Relaxed surfaces of Mn2Pd5Sn (Pbam)

Miller indices refer to the conventional cell with roughly a = 5.6 Å, b = 11.0 Å, c = 4.1 Å. A slab's termination, or an adsorbate's site, needn't be the most stable one. Unless it was free, the lattice is the bulk crystal's, which may come from another functional.

A (021) slab (16 Mn, 40 Pd and 8 Sn atoms), relaxed in r2SCAN:
64
Lattice="5.5298 0 0 0 13.6999 0 0 0 27.4864" pbc="T T F"
Pd 5.206 0.821 7.346
Pd 2.446 0.836 7.362
Pd 3.884 12.25 8.037
Pd 4.38 5.429 8.086
Mn 1.09 12.442 8.126
Mn 1.689 5.616 8.186
Sn 0.04 3.131 8.52
Sn 2.722 9.963 8.612
Pd 2.745 3.204 8.821
Pd 0.002 10.023 8.876
Mn 4.502 7.593 9.514
Mn 3.804 0.717 9.575
Pd 1.651 7.774 9.677
Pd 1.124 0.945 9.764
Pd 0.333 5.31 10.433
Pd 3.092 5.409 10.51
Pd 2.425 12.127 10.457
Pd 5.193 12.232 10.521
Pd 4.474 2.938 11.121
Pd 3.846 9.771 11.162
Mn 1.758 3.143 11.331
Mn 1.024 9.986 11.347
Pd 2.767 0.683 12.125
Sn 5.518 0.696 12.115
Sn 2.756 7.544 12.111
Pd 5.518 7.529 12.101
Mn 4.492 5.05 12.815
Mn 3.804 11.903 12.817
Pd 1.629 5.275 12.977
Pd 1.132 12.127 12.981
Pd 0.352 2.833 13.719
Pd 2.411 9.671 13.726
Pd 3.118 2.901 13.76
Pd 5.178 9.739 13.768
Pd 4.398 0.445 14.505
Pd 3.901 7.297 14.51
Mn 1.726 0.669 14.669
Mn 1.038 7.521 14.671
Pd 0.012 5.043 15.386
Sn 2.774 5.028 15.375
Sn 0.012 11.876 15.371
Pd 2.762 11.889 15.362
Mn 4.506 2.586 16.139
Mn 3.772 9.429 16.156
Pd 1.684 2.801 16.324
Pd 1.056 9.634 16.365
Pd 0.337 0.34 16.966
Pd 3.105 0.445 17.029
Pd 2.438 7.163 16.977
Pd 5.197 7.262 17.054
Pd 4.405 11.627 17.722
Pd 3.878 4.798 17.809
Mn 1.726 11.855 17.911
Mn 1.027 4.979 17.973
Pd 5.527 2.55 18.61
Pd 2.785 9.368 18.665
Sn 2.807 2.609 18.874
Sn 5.491 9.441 18.967
Mn 3.841 6.957 19.3
Mn 4.439 0.13 19.36
Pd 1.645 0.323 19.449
Pd 1.15 7.143 19.401
Pd 3.083 11.736 20.124
Pd 0.323 11.752 20.14

A (111) slab (16 Mn, 40 Pd and 8 Sn atoms), relaxed in r2SCAN with the first 24 atoms held:
64
Lattice="6.8925 0 0 2.456 11.4399 0 0 0 26.9221" pbc="T T F"
Pd 5.671 5.947 11.276
Pd 7.576 10.075 11.322
Mn 3.349 4.507 11.716
Sn 0.752 2.863 11.881
Sn 5.427 8.582 11.881
Mn 5.048 1.218 12.045
Pd 3.278 7.09 12.439
Pd 5.182 11.218 12.485
Pd 7.889 5.393 12.833
Mn 2.83 9.862 12.927
Pd 5.496 3.798 13.171
Pd 2.971 2.386 13.461
Pd 7.645 8.106 13.461
Pd 0.445 0.974 13.751
Mn 5.567 6.35 13.995
Pd 7.401 10.819 14.089
Pd 3.215 4.994 14.437
Pd 5.119 9.123 14.483
Mn 0.893 3.555 14.877
Sn 5.189 1.91 15.041
Sn 2.971 7.63 15.041
Mn 2.592 0.265 15.206
Pd 7.714 6.137 15.6
Pd 2.726 10.266 15.646
Pd 7.764 4.215 7.376
Pd 5.365 2.896 7.603
Pd 2.873 1.344 7.912
Mn 3.511 8.34 7.874
Pd 8.086 6.935 8.241
Pd 3.146 10.985 8.289
Sn 7.788 9.591 8.508
Sn 3.194 3.926 8.561
Mn 5.797 5.459 8.568
Mn 0.6 2.131 8.929
Pd 5.16 0.711 9.333
Pd 5.713 8.072 9.268
Pd 3.487 6.349 9.641
Mn 5.304 10.824 9.742
Pd 1.086 4.76 10.055
Pd 5.423 3.346 10.329
Pd 3.193 9.072 10.354
Pd 2.908 1.983 10.596
Mn 8.023 7.338 10.832
Pd 0.498 0.339 10.958
Pd 5.453 4.424 15.959
Mn 7.266 8.89 16.077
Pd 3.038 2.756 16.332
Pd 0.518 1.42 16.583
Pd 5.212 7.15 16.578
Pd 4.865 0.043 16.922
Mn 3.107 5.358 17.098
Pd 4.899 9.891 17.287
Pd 7.662 4.053 17.57
Pd 2.667 8.213 17.639
Mn 5.344 2.586 18.017
Mn 2.564 10.814 18.35
Sn 2.822 0.832 18.404
Sn 7.446 6.62 18.408
Pd 7.169 9.258 18.634
Pd 5.263 5.168 18.65
Pd 3.076 3.441 19.024
Mn 4.829 7.863 19.09
Pd 0.626 1.898 19.279
Pd 2.888 6.154 19.528
